Relaxed point defects in Se3Ca4Sb2Al2 (R-3m)

Each is one defect in a periodic cell, named by the atoms that it adds and removes. Nearby atoms may have rearranged, and its site needn't be the most stable one. Unless it was free, the lattice is the bulk crystal's, which may come from another functional.

One Se vacancy (Al14Ca28Sb14Se20), relaxed in r2SCAN:
76
Lattice="-2.1265 11.0497 0 -10.6326 3.6832 0 10.6326 -6.1387 19.1153" pbc="T T T"
Se 0 0.006 0.013
Se -6.386 3.687 0.01
Se -2.122 3.68 0.014
Se -8.511 7.364 0.014
Se -4.253 7.366 0.004
Se -10.632 11.043 0.01
Se -6.373 11.053 0.01
Ca -2.12 1.232 1.709
Ca -8.513 4.914 1.708
Ca -4.253 4.911 1.7
Ca -10.633 8.586 1.708
Ca -6.379 8.594 1.7
Ca -2.126 8.594 1.7
Ca -8.506 12.277 1.701
Se -4.25 2.455 3.396
Se -6.384 6.138 3.396
Se -2.124 6.135 3.395
Se -8.508 9.819 3.396
Se -4.251 9.825 3.396
Se -10.634 13.508 3.397
Ca 0 0.017 5.065
Ca -6.381 3.683 5.078
Ca -2.111 3.673 5.064
Ca -8.522 7.358 5.065
Ca -4.253 7.366 5.076
Ca 0.001 7.364 5.077
Ca -6.379 11.051 5.077
Sb -4.247 4.908 7.147
Sb -6.385 8.591 7.146
Sb -2.127 8.6 7.147
Sb -2.124 1.228 7.154
Sb 2.125 1.229 7.155
Sb -0.001 4.908 7.155
Sb -8.506 12.277 7.159
Al 2.124 -1.226 8.276
Al -4.251 2.457 8.276
Al 0 2.455 8.28
Al -6.376 6.137 8.272
Al -2.127 6.144 8.272
Al 2.126 6.136 8.276
Al -4.257 9.82 8.271
Al 2.126 -1.228 10.834
Al -4.252 2.455 10.833
Al 0 2.456 10.836
Al 4.254 2.455 10.83
Al -2.126 6.14 10.83
Al 2.126 6.138 10.834
Al -4.255 9.822 10.83
Sb 6.379 -3.683 11.957
Sb -0.002 0 11.956
Sb 4.254 0 11.956
Sb -2.127 3.686 11.957
Sb 2.129 3.683 11.957
Sb -4.253 7.367 11.955
Sb 0 7.367 11.957
Ca 4.253 -2.455 14.04
Ca -2.126 1.229 14.038
Ca 2.126 1.227 14.037
Ca 6.379 1.228 14.039
Ca 0.001 4.911 14.039
Ca 4.253 4.912 14.04
Ca -2.127 8.595 14.038
Se 8.505 -4.91 15.727
Se 2.126 -1.228 15.726
Se 6.379 -1.228 15.727
Se 0.001 2.456 15.726
Se 4.253 2.456 15.727
Se -2.126 6.139 15.727
Se 2.127 6.139 15.728
Ca 6.379 -3.682 17.426
Ca 0 0 17.425
Ca 4.252 0 17.424
Ca 8.507 0 17.424
Ca 2.128 3.683 17.426
Ca 6.38 3.684 17.424
Ca -0.001 7.365 17.426
